Relaxed point defects in Cd2STe (R3m)

Each is one defect in a periodic cell, named by the atoms that it adds and removes. Nearby atoms may have rearranged, and its site needn't be the most stable one. Unless it was free, the lattice is the bulk crystal's, which may come from another functional.

One S vacancy (Cd24S11Te12, charge -2), relaxed in r2SCAN:
47
Lattice="-8.7863 2.5364 -7.2008 -2.1966 -8.8773 -7.2008 -10.9829 1.2682 7.2008" pbc="T T T"
Cd -10.643 -6.156 -13.336
Cd -11.03 -4.008 -11.575
Te -10.934 -3.761 -8.561
Te -15.371 -3.818 -8.389
Te -6.576 -3.809 -8.381
Te -4.078 -7.766 -8.198
Te -8.757 0.335 -8.199
Cd -10.873 -1.241 -7.367
Cd -4.43 -5.187 -7.27
Cd -8.831 -5.105 -7.324
Cd -13.086 -4.96 -7.275
Cd -6.7 -1.263 -7.277
Cd -17.58 -5.057 -7.197
S -8.831 -5.098 -4.754
S -11.041 -1.379 -4.763
S -17.425 -5.057 -4.66
S -13.158 -5.112 -4.723
S -4.46 -5.051 -4.727
S -15.348 -1.256 -4.715
S -6.599 -1.339 -4.732
S -19.679 -1.168 -4.655
Cd -6.748 1.333 -4.391
Cd -4.436 -2.563 -4.057
Cd -6.603 -6.29 -4.041
Cd -13.225 -2.63 -3.987
Cd -8.742 -2.572 -4.037
Cd -17.562 -2.537 -4.029
Cd -15.479 1.27 -3.987
Cd -10.976 -6.339 -3.935
Cd -15.347 -6.369 -3.838
Cd -11.625 0.898 -3.829
Te -6.528 1.282 -1.367
Te -8.798 -2.528 -1.187
Te -4.373 -2.527 -1.185
Te -10.923 1.3 -1.154
Te -11.039 -6.375 -1.085
Te -13.183 -2.536 -1.138
Te -15.37 1.257 -1.139
Cd -4.316 0.08 -0.167
Cd -6.578 -3.797 -0.073
Cd -8.638 0.022 -0.074
Cd -10.972 -3.828 0.011
Cd -13.151 0.011 0.008
S -4.52 0.004 2.437
S -13.17 -0.003 2.538
S -8.808 0.034 2.477
Cd -10.986 -1.249 3.362

One S vacancy (Cd24S11Te12, charge -1, atomic moments summing to 0.5 μB), relaxed in r2SCAN:
47
Lattice="-8.7863 2.5364 -7.2008 -2.1966 -8.8773 -7.2008 -10.9829 1.2682 7.2008" pbc="T T T"
Cd -10.658 -6.16 -13.408
Cd -10.951 -3.971 -11.506
Te -10.944 -3.781 -8.552
Te -15.366 -3.814 -8.398
Te -6.584 -3.811 -8.382
Te -4.082 -7.76 -8.177
Te -8.755 0.334 -8.176
Cd -10.885 -1.243 -7.377
Cd -4.427 -5.168 -7.282
Cd -8.828 -5.1 -7.317
Cd -13.109 -4.982 -7.279
Cd -6.684 -1.265 -7.285
Cd -17.564 -5.064 -7.216
S -8.811 -5.09 -4.753
S -11.045 -1.385 -4.777
S -17.454 -5.073 -4.666
S -13.161 -5.121 -4.726
S -4.414 -5.077 -4.731
S -15.364 -1.266 -4.712
S -6.599 -1.292 -4.733
S -19.708 -1.179 -4.663
Cd -6.701 1.372 -4.309
Cd -6.589 -6.302 -4.042
Cd -13.23 -2.635 -3.989
Cd -8.748 -2.558 -4.037
Cd -4.435 -2.565 -4.045
Cd -17.571 -2.541 -4.021
Cd -15.484 1.267 -3.991
Cd -10.97 -6.337 -3.93
Cd -15.338 -6.374 -3.834
Cd -11.631 0.892 -3.841
Te -6.549 1.283 -1.352
Te -8.787 -2.529 -1.196
Te -4.379 -2.532 -1.191
Te -10.932 1.293 -1.17
Te -11.031 -6.372 -1.086
Te -13.185 -2.529 -1.146
Te -15.37 1.253 -1.149
Cd -4.321 0.069 -0.179
Cd -6.58 -3.802 -0.064
Cd -8.671 0.01 -0.076
Cd -10.968 -3.811 -0.012
Cd -13.154 0.011 0.013
S -4.524 0 2.421
S -8.817 0.033 2.477
S -13.177 -0.005 2.55
Cd -10.988 -1.233 3.37

One Te vacancy (Cd24S12Te11, charge +2), relaxed in r2SCAN:
47
Lattice="-8.7863 2.5364 -7.2008 -2.1966 -8.8773 -7.2008 -10.9829 1.2682 7.2008" pbc="T T T"
S -10.966 -6.331 -11.795
Cd -11.031 -3.78 -11.154
Te -4.301 -7.527 -8.374
Te -6.595 -3.807 -8.368
Te -15.486 -3.702 -8.398
Te -8.673 0.046 -8.378
Te -11.002 -3.779 -8.338
Cd -8.799 -5.08 -7.282
Cd -13.273 -5.012 -7.313
Cd -10.92 -1.229 -7.264
Cd -4.436 -5.028 -7.156
Cd -6.578 -1.326 -7.158
Cd -15.278 -1.21 -7.15
Cd -17.205 -5.301 -7.038
Cd -9.147 2.334 -7.012
S -13.195 -5.07 -4.733
S -8.816 -5.091 -4.715
S -10.969 -1.237 -4.714
S -13.147 2.535 -4.712
Cd -11.011 -6.358 -4.606
S -17.571 -5.074 -4.612
S -4.427 -5.076 -4.647
S -19.77 -1.264 -4.61
S -6.61 -1.296 -4.648
S -15.341 -1.246 -4.641
Cd -13.125 -2.521 -4.051
Cd -15.337 1.311 -4.052
Cd -15.355 -6.404 -3.996
Cd -6.618 -6.382 -4.043
Cd -17.529 -2.511 -3.989
Cd -8.838 -2.54 -4.049
Cd -4.414 -2.548 -3.973
Cd -6.593 1.213 -3.954
Cd -11.001 1.259 -3.912
Te -8.754 -2.691 -1.204
Te -13.212 -2.597 -1.202
Te -4.343 -2.502 -1.154
Te -15.449 1.28 -1.203
Te -6.584 1.236 -1.136
Te -10.988 1.268 -1.105
Cd -8.786 -0.12 -0.118
Cd -13.227 -0.019 -0.091
Cd -4.331 0.042 -0.06
Cd -11.001 -3.37 0.163
S -13.212 -0.015 2.469
S -8.793 -0.016 2.462
Cd -11.03 -1.215 3.203

One interstitial S atom (Cd24S13Te12, charge -2), loosely relaxed in r2SCAN:
49
Lattice="-8.7863 2.5364 -7.2008 -2.1966 -8.8773 -7.2008 -10.9829 1.2682 7.2008" pbc="T T T"
S -11.019 -6.367 -11.817
Cd -10.692 -3.886 -11.119
Te -6.505 -3.761 -8.48
Te -4.405 -7.581 -8.36
Te -15.338 -3.787 -8.387
Te -8.767 -0.025 -8.358
Te -8.762 -7.422 -8.256
Te -10.806 -3.883 -8.255
Cd -17.571 -5.04 -7.279
Cd -13.126 -5.049 -7.269
Cd -10.982 -1.313 -7.25
Cd -4.386 -5.053 -7.113
Cd -6.57 -1.283 -7.111
Cd -8.874 2.487 -7.141
Cd -8.601 -4.97 -6.826
S -6.737 -3.894 -5.049
S -15.207 -1.168 -4.761
S -13.403 -5.08 -4.726
S -17.515 -4.918 -4.74
S -19.603 -1.299 -4.74
S -10.919 -1.303 -4.695
S -13.168 2.605 -4.693
S -3.934 -5.223 -4.643
S -6.486 -0.803 -4.643
S -9.393 -5.426 -4.447
Cd -4.599 -2.657 -4.089
Cd -15.522 -6.408 -4.002
Cd -6.708 -6.195 -4.024
Cd -8.734 -2.744 -4.022
Cd -13.107 -2.557 -4.014
Cd -17.358 -2.416 -4.031
Cd -11.02 1.237 -3.987
Cd -15.353 1.347 -4.01
Cd -11.467 -6.616 -3.949
Cd -6.509 1.55 -3.919
Te -13.16 -2.552 -1.183
Te -8.751 -2.509 -1.187
Te -4.325 -2.503 -1.221
Te -15.378 1.289 -1.179
Te -11.084 -6.397 -1.092
Te -10.997 1.262 -1.149
Cd -10.948 -3.818 -0.078
Cd -6.524 -3.765 -0.1
Cd -8.741 0.038 -0.064
Cd -13.211 -0.02 -0.028
Cd -4.429 0.019 -0.047
S -8.901 -0.188 2.478
S -13.249 -0.045 2.506
Cd -11.106 -1.366 3.202

One interstitial S atom (Cd24S13Te12, charge -1, atomic moments summing to 0.7 μB), relaxed in r2SCAN:
49
Lattice="-8.7863 2.5364 -7.2008 -2.1966 -8.8773 -7.2008 -10.9829 1.2682 7.2008" pbc="T T T"
S -10.968 -6.338 -11.833
Cd -10.768 -3.825 -11.148
Te -6.541 -3.782 -8.454
Te -4.379 -7.587 -8.358
Te -15.331 -3.793 -8.357
Te -8.754 -0.006 -8.352
Te -8.75 -7.47 -8.288
Te -10.841 -3.849 -8.286
Cd -17.561 -5.06 -7.274
Cd -13.115 -5.054 -7.258
Cd -10.97 -1.286 -7.258
Cd -4.384 -5.048 -7.175
Cd -6.559 -1.285 -7.17
Cd -8.832 2.506 -7.16
Cd -8.689 -5.02 -6.907
S -6.995 -4.019 -5.008
S -15.239 -1.187 -4.76
S -13.356 -5.066 -4.717
S -4.049 -5.128 -4.669
S -17.514 -4.946 -4.737
S -19.632 -1.288 -4.727
S -10.946 -1.266 -4.703
S -6.452 -0.942 -4.669
S -13.148 2.575 -4.704
S -9.343 -5.407 -4.426
Cd -4.506 -2.6 -4.076
Cd -15.491 -6.385 -3.997
Cd -6.654 -6.319 -3.966
Cd -8.851 -2.646 -3.951
Cd -13.132 -2.533 -4.002
Cd -17.391 -2.437 -4.019
Cd -15.341 1.319 -4.006
Cd -10.97 1.273 -3.983
Cd -11.479 -6.625 -3.919
Cd -6.488 1.462 -3.948
Te -13.153 -2.533 -1.178
Te -4.329 -2.502 -1.214
Te -15.359 1.282 -1.184
Te -10.975 1.273 -1.153
Te -11.04 -6.374 -1.108
Te -8.75 -2.506 -1.148
Cd -10.959 -3.804 -0.062
Cd -6.518 -3.769 -0.099
Cd -8.736 0.048 -0.056
Cd -4.4 0.017 -0.056
Cd -13.181 -0.001 -0.028
S -8.865 -0.155 2.485
S -13.197 -0.017 2.506
Cd -11.068 -1.351 3.211

One interstitial Te atom (Cd24S12Te13, charge -2), loosely relaxed in r2SCAN:
49
Lattice="-8.7863 2.5364 -7.2008 -2.1966 -8.8773 -7.2008 -10.9829 1.2682 7.2008" pbc="T T T"
S -11.131 -6.492 -11.814
Cd -11.738 -4.157 -10.95
Te -4.441 -7.521 -8.258
Te -15.482 -3.87 -8.323
Te -6.5 -3.842 -8.255
Te -8.722 0.113 -8.286
Te -11.06 -3.863 -8.2
Cd -10.954 -1.227 -7.33
Cd -17.721 -5.067 -7.192
Cd -8.769 -5.049 -7.176
Cd -2.229 -8.774 -7.15
Cd -13.298 -5.084 -7.087
Cd -4.245 -5.023 -6.964
S -14.997 -1.471 -4.791
S -10.79 -1.263 -4.778
S -18.123 -0.4 -4.789
S -6.406 -1.278 -4.701
S -13.453 2.243 -4.696
S -5.076 -5.406 -4.57
S -17.712 -4.991 -4.638
S -13.25 -4.999 -4.574
S -8.932 -4.983 -4.641
Cd -4.149 -2.711 -4.079
Cd -15.827 0.938 -4.128
Cd -7.101 -6.715 -3.963
Cd -12.875 -2.507 -3.973
Cd -8.596 -2.47 -3.998
Cd -11.178 1.17 -3.999
Cd -15.492 -6.124 -3.906
Cd -17.249 -2.55 -3.892
Cd -6.642 1.212 -3.941
Cd -11.078 -6.109 -3.792
Te -15.418 1.329 -1.275
Te -13.117 -2.472 -1.205
Te -4.385 -2.536 -1.236
Te -8.737 -2.438 -1.218
Te -11.02 1.313 -1.169
Te -6.596 1.3 -1.122
Te -11.042 -6.053 -0.92
Cd -6.597 -3.823 -0.088
Cd -17.518 0.007 -0.042
Cd -4.418 -0.039 -0.005
Cd -13.254 0.063 -0.026
Cd -8.83 0.071 0.027
Cd -10.897 -3.508 0.363
S -13.184 0.394 2.482
S -8.78 0.388 2.543
Te -12.791 -3.086 2.557
Cd -10.925 -0.988 3.274

S in place of one Cd atom (Cd23S13Te12, charge +2), relaxed in r2SCAN:
48
Lattice="-8.7863 2.5364 -7.2008 -2.1966 -8.8773 -7.2008 -10.9829 1.2682 7.2008" pbc="T T T"
S -10.958 -6.327 -11.758
Cd -11.008 -3.855 -11.141
Te -4.263 -7.66 -8.423
Te -8.768 0.136 -8.418
Te -15.509 -3.799 -8.342
Te -6.645 -3.839 -8.324
Te -10.947 -3.664 -8.307
Cd -13.208 -4.964 -7.284
Cd -8.877 -5.129 -7.201
Cd -4.386 -5.014 -7.16
Cd -15.381 -1.265 -7.193
Cd -17.616 -5.16 -7.137
Cd -11.023 -1.156 -7.11
S -8.825 -5.096 -4.661
S -13.189 -5.033 -4.72
S -15.366 -1.261 -4.662
S -17.58 -5.075 -4.622
S -4.41 -5.096 -4.647
S -19.776 -1.275 -4.622
S -6.617 -1.27 -4.648
S -10.969 -1.223 -4.611
S -13.133 2.527 -4.613
Cd -11.032 -6.369 -4.222
Cd -15.355 -6.346 -4.192
Cd -6.621 -6.353 -3.982
Cd -8.811 -2.556 -3.986
Cd -4.429 -2.556 -4.012
Cd -17.548 -2.522 -3.98
Cd -13.169 -2.505 -3.997
Cd -15.344 1.265 -3.999
Cd -10.902 1.315 -3.893
Cd -6.645 1.276 -3.939
Te -11.094 -6.407 -1.24
Te -13.196 -2.528 -1.155
Te -4.403 -2.539 -1.167
Te -15.376 1.25 -1.157
Te -8.855 -2.65 -1.144
Te -6.453 1.222 -1.107
Te -10.901 1.32 -1.066
Cd -8.714 -0.076 -0.08
Cd -17.515 -0.026 0.039
Cd -13.13 0.03 -0.046
Cd -11.081 -3.802 0.064
Cd -4.312 -0.083 0.089
S -13.196 -0.01 2.507
S -8.759 -0.027 2.482
Cd -10.979 -1.25 3.015
S -10.956 1.285 6.764

Te in place of one Cd atom (Cd23S12Te13, charge +2), loosely relaxed in r2SCAN:
48
Lattice="-8.7863 2.5364 -7.2008 -2.1966 -8.8773 -7.2008 -10.9829 1.2682 7.2008" pbc="T T T"
S -10.98 -6.34 -11.629
Cd -11.004 -3.783 -11.126
Te -4.419 -7.596 -8.455
Te -8.791 -0.036 -8.454
Te -15.436 -3.782 -8.355
Te -6.611 -3.821 -8.353
Te -10.95 -3.72 -8.309
Cd -13.197 -5.002 -7.273
Cd -17.553 -5.129 -7.179
Cd -8.817 -5.091 -7.213
Cd -11.06 -1.224 -7.12
S -17.584 -5.072 -4.659
S -8.799 -5.08 -4.68
S -4.406 -5.09 -4.661
S -13.188 -5.046 -4.714
S -19.774 -1.279 -4.66
S -15.37 -1.264 -4.67
S -6.61 -1.271 -4.663
S -10.98 -1.245 -4.62
S -13.158 2.527 -4.618
Cd -11.01 -6.355 -4.239
Cd -15.359 -6.347 -4.202
Cd -6.615 -6.35 -3.985
Cd -8.804 -2.553 -3.988
Cd -4.426 -2.556 -4.007
Cd -17.552 -2.526 -3.996
Cd -13.186 -2.52 -3.993
Cd -15.367 1.255 -3.993
Cd -6.577 1.238 -3.922
Cd -11 1.256 -3.862
Te -10.922 -6.304 -1.306
Te -8.802 -2.59 -1.156
Te -13.19 -2.544 -1.158
Te -4.391 -2.531 -1.17
Te -15.392 1.265 -1.16
Te -10.95 1.288 -1.058
Te -6.5 1.252 -1.105
Te -13.135 -7.588 -0.146
Cd -8.736 -0.045 -0.067
Cd -11.02 -3.756 0.023
Cd -6.583 -3.794 0.001
Cd -15.375 -3.746 0.025
Cd -17.52 -0.033 0.022
Cd -13.182 0.001 -0.039
Cd -4.39 -0.08 0.083
S -13.2 -0.012 2.511
S -8.77 -0.019 2.49
Cd -10.983 -1.252 3.003

Te in place of one Cd atom (Cd23S12Te13, charge +1, atomic moments summing to 0.6 μB), loosely relaxed in r2SCAN:
48
Lattice="-8.7863 2.5364 -7.2008 -2.1966 -8.8773 -7.2008 -10.9829 1.2682 7.2008" pbc="T T T"
S -11.005 -6.353 -11.707
Cd -11.009 -3.88 -11.145
Te -4.582 -7.562 -8.453
Te -8.841 -0.189 -8.455
Te -6.559 -3.787 -8.36
Te -15.356 -3.797 -8.344
Te -10.953 -3.727 -8.307
Cd -8.774 -5.064 -7.263
Cd -17.497 -5.119 -7.172
Cd -13.146 -5.044 -7.23
Cd -4.383 -5.04 -7.152
Cd -6.554 -1.278 -7.152
Cd -11.098 -1.254 -7.068
S -17.617 -5.068 -4.667
S -13.191 -5.069 -4.677
S -8.757 -5.057 -4.729
S -19.789 -1.309 -4.671
S -15.376 -1.268 -4.668
S -4.395 -5.089 -4.64
S -10.991 -1.254 -4.576
S -6.603 -1.262 -4.639
S -13.173 2.521 -4.575
Cd -10.969 -6.332 -4.186
Cd -15.404 -6.337 -4.13
Cd -6.609 -6.34 -3.981
Cd -8.792 -2.554 -3.98
Cd -4.42 -2.553 -3.986
Cd -17.571 -2.534 -4.003
Cd -13.196 -2.54 -3.978
Cd -15.39 1.254 -3.979
Cd -10.938 1.294 -3.875
Cd -6.668 1.284 -3.944
Te -10.698 -6.18 -1.34
Te -13.194 -2.553 -1.142
Te -8.775 -2.523 -1.143
Te -4.403 -2.536 -1.144
Te -15.399 1.269 -1.143
Te -10.989 1.269 -1.052
Te -6.511 1.256 -1.106
Cd -6.603 -3.808 -0.002
Cd -10.992 -3.724 0.024
Cd -13.206 -0.013 -0.008
Cd -8.75 0.014 -0.03
Cd -4.443 -0.098 0.134
S -13.202 -0.013 2.535
S -8.79 -0.012 2.522
Cd -10.996 -1.294 3.068
Te -10.904 1.31 6.514

Cd in place of one S atom (Cd25S11Te12, charge +4), relaxed in r2SCAN:
48
Lattice="-8.7863 2.5364 -7.2008 -2.1966 -8.8773 -7.2008 -10.9829 1.2682 7.2008" pbc="T T T"
Cd -10.939 -2.932 -11.076
Cd -10.996 -6.355 -8.985
Te -4.522 -7.511 -8.41
Te -15.439 -3.755 -8.432
Te -6.518 -3.762 -8.429
Te -11.009 -3.675 -8.364
Te -8.762 -0.166 -8.404
Cd -17.576 -5.103 -7.282
Cd -8.636 -4.974 -7.275
Cd -13.368 -4.985 -7.225
Cd -15.412 -1.29 -7.189
Cd -11.034 -0.995 -7.113
S -17.43 -5.033 -4.762
S -8.749 -5.048 -4.781
S -13.119 -5.119 -4.739
S -4.438 -5.016 -4.746
S -11.053 -1.406 -4.664
S -15.385 -1.273 -4.692
S -6.559 -1.329 -4.742
S -13.33 2.541 -4.669
Cd -15.284 -6.319 -4.056
Cd -10.89 -6.281 -4.031
Cd -6.616 -6.307 -4.014
Cd -13.294 -2.658 -4.049
Cd -8.764 -2.573 -4.012
Cd -17.551 -2.521 -4.012
Cd -4.404 -2.542 -4.032
Cd -15.535 1.231 -4.05
Cd -5.809 0.873 -3.861
Cd -11.82 0.783 -3.742
Te -10.916 -6.303 -1.21
Te -8.771 -2.61 -1.228
Te -4.455 -2.58 -1.202
Te -13.138 -2.506 -1.23
Te -15.314 1.29 -1.229
Te -11.097 1.193 -1.076
Te -6.479 1.189 -1.147
Cd -11.01 -3.787 -0.084
Cd -15.307 -3.729 -0.07
Cd -17.459 0.023 -0.067
Cd -8.788 -0.204 -0.011
Cd -13.45 -0.162 0.147
Cd -4.175 -0.192 0.083
S -10.879 -3.698 2.437
S -8.795 0.081 2.472
S -13.174 0.001 2.603
Cd -10.917 -1.199 3.152
Cd -11.026 1.236 6.317

Cd in place of one S atom (Cd25S11Te12, charge -2), relaxed in r2SCAN:
48
Lattice="-8.7863 2.5364 -7.2008 -2.1966 -8.8773 -7.2008 -10.9829 1.2682 7.2008" pbc="T T T"
Cd -10.934 -3.755 -11.797
Cd -11.192 -6.478 -11.04
Te -10.972 -3.823 -8.586
Te -15.28 -3.794 -8.374
Te -6.615 -3.819 -8.38
Te -4.14 -7.774 -8.133
Te -8.802 0.309 -8.127
Cd -4.478 -5.177 -7.254
Cd -8.858 -5.113 -7.305
Cd -10.916 -1.327 -7.291
Cd -6.723 -1.286 -7.261
Cd -17.457 -5.062 -7.212
Cd -13.074 -5.095 -7.243
Cd -21.42 -4.737 -6.478
S -8.795 -5.079 -4.751
S -13.163 -5.125 -4.676
S -17.33 -5.047 -4.665
S -4.496 -5.031 -4.71
S -11.095 -1.447 -4.718
S -6.608 -1.378 -4.715
S -15.363 -1.264 -4.657
S -19.625 -1.071 -4.66
Cd -6.515 1.284 -4.605
Cd -6.615 -6.368 -4.021
Cd -10.955 -6.327 -4.008
Cd -17.558 -2.528 -4.01
Cd -8.822 -2.547 -4.023
Cd -13.234 -2.638 -3.937
Cd -4.509 -2.6 -3.911
Cd -11.288 1.078 -3.913
Cd -15.482 1.266 -3.937
Cd -15.297 -6.384 -3.774
Te -6.599 1.287 -1.383
Te -10.831 -6.258 -1.185
Te -8.737 -2.46 -1.172
Te -13.223 -2.559 -1.084
Te -4.383 -2.525 -1.079
Te -15.415 1.243 -1.084
Te -11.167 1.159 -0.92
Cd -4.415 0.09 -0.079
Cd -6.597 -3.806 -0.004
Cd -10.92 -3.717 -0.006
Cd -8.75 0.1 -0.038
Cd -13.328 -0.088 0.231
S -8.818 0.036 2.529
S -4.593 -0.013 2.493
S -13.252 -0.043 2.737
Cd -10.978 -1.177 3.432

Cd in place of one S atom (Cd25S11Te12, charge -4), relaxed in r2SCAN:
48
Lattice="-8.7863 2.5364 -7.2008 -2.1966 -8.8773 -7.2008 -10.9829 1.2682 7.2008" pbc="T T T"
Cd -10.971 -6.325 -13.265
Cd -10.913 -3.897 -11.794
Cd -11.015 -6.35 -10.298
Te -15.344 -3.8 -8.362
Te -6.611 -3.811 -8.387
Te -10.976 -3.658 -8.43
Te -4.165 -7.762 -8.283
Te -8.802 0.285 -8.268
Cd -4.472 -5.215 -7.266
Cd -13.085 -5.107 -7.269
Cd -8.877 -5.14 -7.341
Cd -17.63 -5.003 -7.301
Cd -6.742 -1.255 -7.263
Cd -10.861 -1.22 -7.126
S -8.798 -5.083 -4.767
S -17.383 -4.988 -4.759
S -13.175 -5.127 -4.712
S -4.478 -5.036 -4.718
S -6.612 -1.346 -4.714
S -15.329 -1.238 -4.671
S -19.608 -1.129 -4.749
S -11.042 -1.447 -4.595
Cd -10.893 1.302 -4.591
S -13.349 2.572 -4.575
Cd -6.644 1.388 -4.533
Cd -6.618 -6.314 -4.023
Cd -8.781 -2.579 -4.025
Cd -4.49 -2.579 -3.975
Cd -17.54 -2.51 -4.037
Cd -15.379 -6.338 -3.872
Cd -10.946 -6.317 -3.917
Cd -13.205 -2.643 -3.948
Cd -15.478 1.305 -3.948
Te -8.768 -2.514 -1.161
Te -6.426 1.174 -1.207
Te -11.157 -6.442 -1.132
Te -13.223 -2.558 -1.089
Te -4.348 -2.526 -1.105
Te -15.405 1.242 -1.09
Te -11.086 1.2 -1.137
Cd -10.951 -3.892 -0.09
Cd -8.754 0.098 -0.069
Cd -6.566 -3.791 -0.023
Cd -13.21 -0.027 0.125
Cd -4.26 0.045 0.1
S -8.828 0.036 2.489
S -13.243 -0.031 2.64
Cd -10.98 -1.254 3.344

Cd in place of one S atom (Cd25S11Te12, charge -1, atomic moments summing to 0.5 μB), relaxed in r2SCAN:
48
Lattice="-8.7863 2.5364 -7.2008 -2.1966 -8.8773 -7.2008 -10.9829 1.2682 7.2008" pbc="T T T"
Cd -10.625 -6.122 -13.673
Cd -11.028 -3.722 -11.672
Cd -11.118 -6.424 -10.936
Te -10.955 -3.809 -8.537
Te -15.315 -3.801 -8.368
Te -6.63 -3.826 -8.391
Te -4.149 -7.746 -8.16
Te -8.783 0.285 -8.16
Cd -4.467 -5.141 -7.278
Cd -10.911 -1.285 -7.298
Cd -6.687 -1.293 -7.282
Cd -17.485 -5.069 -7.197
Cd -8.846 -5.11 -7.249
Cd -13.092 -5.025 -7.217
S -17.407 -5.085 -4.653
S -13.161 -5.109 -4.666
S -8.823 -5.098 -4.697
S -4.513 -4.994 -4.733
S -11.065 -1.405 -4.721
S -6.584 -1.41 -4.736
S -15.384 -1.275 -4.677
S -19.697 -1.122 -4.651
S -13.333 2.528 -4.714
Cd -6.535 1.19 -4.472
Cd -6.612 -6.344 -4.01
Cd -13.238 -2.61 -3.956
Cd -8.799 -2.56 -4.013
Cd -4.426 -2.552 -3.962
Cd -17.588 -2.547 -4.016
Cd -15.465 1.25 -3.957
Cd -10.983 -6.343 -3.929
Cd -11.354 1.046 -3.933
Cd -15.311 -6.376 -3.815
Te -6.577 1.29 -1.335
Te -8.755 -2.484 -1.169
Te -10.922 -6.309 -1.07
Te -13.199 -2.545 -1.113
Te -4.373 -2.524 -1.121
Te -15.391 1.255 -1.113
Te -11.025 1.246 -1.045
Cd -4.372 0.068 -0.089
Cd -6.587 -3.8 -0.024
Cd -10.936 -3.735 0.005
Cd -8.703 0.053 -0.017
Cd -13.245 -0.04 0.092
S -8.806 0.031 2.535
S -13.187 -0.006 2.618
Cd -10.977 -1.197 3.387

Cd in place of one Te atom (Cd25S12Te11, charge +2), relaxed in r2SCAN:
48
Lattice="-8.7863 2.5364 -7.2008 -2.1966 -8.8773 -7.2008 -10.9829 1.2682 7.2008" pbc="T T T"
S -10.951 -6.331 -11.848
Cd -11.035 -3.799 -11.164
Te -4.312 -7.551 -8.397
Te -6.623 -3.842 -8.36
Te -15.444 -3.744 -8.383
Te -8.721 -0.001 -8.362
Te -11.015 -3.765 -8.344
Cd -8.849 -5.102 -7.261
Cd -13.245 -5.049 -7.273
Cd -17.429 -5.141 -7.151
Cd -4.451 -5.059 -7.168
Cd -6.56 -1.351 -7.182
Cd -10.986 -1.255 -7.194
Cd -15.271 -1.246 -7.162
Cd -8.959 2.468 -7.113
S -17.598 -5.077 -4.671
S -13.197 -5.067 -4.709
S -8.801 -5.077 -4.705
S -4.425 -5.085 -4.655
S -6.598 -1.29 -4.664
S -10.962 -1.248 -4.669
S -13.151 2.533 -4.699
S -19.774 -1.297 -4.63
S -15.345 -1.281 -4.648
Cd -11 -6.284 -4.258
Cd -15.324 1.258 -4.05
Cd -15.382 -6.372 -4.031
Cd -6.618 -6.372 -4.024
Cd -4.415 -2.56 -3.985
Cd -17.538 -2.543 -3.98
Cd -13.133 -2.532 -4.018
Cd -8.805 -2.54 -4.027
Cd -6.593 1.222 -3.952
Cd -10.98 1.276 -3.954
Cd -10.991 -7.712 -1.735
Te -8.743 -2.685 -1.177
Te -13.22 -2.599 -1.175
Te -4.346 -2.507 -1.159
Te -15.383 1.24 -1.18
Te -6.57 1.226 -1.132
Te -10.95 1.266 -1.132
Cd -8.771 -0.107 -0.087
Cd -13.135 -0.038 -0.041
Cd -4.32 0.029 -0.04
Cd -10.995 -3.445 0.131
S -13.203 -0.016 2.498
S -8.79 -0.023 2.514
Cd -11.038 -1.27 3.193

Cd in place of one Te atom (Cd25S12Te11, charge +4), relaxed in r2SCAN:
48
Lattice="-8.7863 2.5364 -7.2008 -2.1966 -8.8773 -7.2008 -10.9829 1.2682 7.2008" pbc="T T T"
S -10.947 -6.325 -11.753
Cd -11.066 -3.778 -11.166
Te -4.238 -7.468 -8.37
Te -6.573 -3.79 -8.387
Te -15.487 -3.649 -8.411
Te -10.955 -3.766 -8.347
Te -8.844 -0.022 -8.31
Cd -8.762 -5.041 -7.257
Cd -13.267 -4.887 -7.299
Cd -4.449 -4.999 -7.107
Cd -11.246 -1.375 -7.068
Cd -6.572 -1.374 -7.117
Cd -15.252 -1.166 -7.149
Cd -17.107 -5.246 -6.982
Cd -9.193 2.365 -6.942
Cd -11.015 -6.231 -4.685
S -13.208 -5.002 -4.729
S -8.801 -5.044 -4.706
S -13.078 2.594 -4.711
S -17.565 -5.055 -4.587
S -4.437 -5.05 -4.614
S -19.789 -1.293 -4.628
S -15.336 -1.246 -4.642
S -10.969 -1.209 -4.603
S -6.625 -1.246 -4.633
Cd -15.141 1.25 -4.167
Cd -15.34 -6.321 -3.971
Cd -6.627 -6.331 -4.04
Cd -4.486 -2.55 -3.966
Cd -17.531 -2.503 -3.998
Cd -13.134 -2.496 -3.986
Cd -8.818 -2.522 -4.026
Cd -6.571 1.245 -3.91
Cd -10.974 1.299 -3.883
Cd -17.588 2.385 -2.236
Te -8.753 -2.704 -1.184
Te -13.233 -2.564 -1.158
Te -4.344 -2.416 -1.153
Te -15.306 1.265 -1.172
Te -6.541 1.282 -1.098
Te -10.984 1.386 -1.072
Cd -8.783 -0.093 -0.319
Cd -4.264 0.118 -0.052
Cd -11.002 -3.403 0.139
Cd -12.968 -0.108 0.057
S -13.287 0.048 2.536
S -8.804 0.054 2.474
Cd -11.275 -1.35 3.173

Cd in place of one Te atom (Cd25S12Te11, charge -2), relaxed in r2SCAN:
48
Lattice="-8.7863 2.5364 -7.2008 -2.1966 -8.8773 -7.2008 -10.9829 1.2682 7.2008" pbc="T T T"
S -10.956 -6.326 -11.674
Cd -10.996 -3.758 -11.134
Te -15.808 -3.927 -8.381
Te -6.617 -3.825 -8.397
Te -11.11 -3.667 -8.304
Te -3.978 -7.723 -8.198
Te -8.674 0.403 -8.192
Cd -8.897 -5.138 -7.477
Cd -13.437 -4.976 -7.359
Cd -10.846 -1.076 -7.261
Cd -18.201 -5.278 -6.964
Cd -21.056 -4.546 -6.853
S -8.689 -5.016 -4.958
S -13.253 -5.025 -4.834
S -15.38 -1.269 -4.776
S -4.407 -5.069 -4.716
S -10.97 -1.251 -4.708
S -6.59 -1.286 -4.716
S -13.157 2.536 -4.708
S -17.497 -5.117 -4.494
S -19.765 -1.177 -4.504
Cd -10.978 -6.316 -4.231
Cd -6.64 -6.313 -4.024
Cd -8.786 -2.593 -4.025
Cd -17.556 -2.526 -4.022
Cd -13.19 -2.539 -4.03
Cd -4.392 -2.54 -4.011
Cd -15.389 1.264 -4.028
Cd -10.989 1.264 -3.983
Cd -6.563 1.225 -3.919
Cd -15.297 -6.337 -3.83
Cd -10.578 -6.108 -1.657
Te -9.094 -2.838 -1.176
Te -4.439 -2.568 -1.153
Te -13.202 -2.484 -1.178
Te -15.347 1.233 -1.178
Te -6.528 1.086 -1.091
Te -10.932 1.29 -1.14
Cd -15.401 -3.86 -0.098
Cd -6.706 -3.881 -0.137
Cd -8.824 -0.268 -0.138
Cd -17.625 -0.005 -0.099
Cd -4.151 0.016 -0.057
Cd -13.147 0.027 0.021
Cd -11.46 -4.223 0.217
S -8.784 -0.073 2.383
S -13.159 0.009 2.566
Cd -10.933 -1.199 3.378
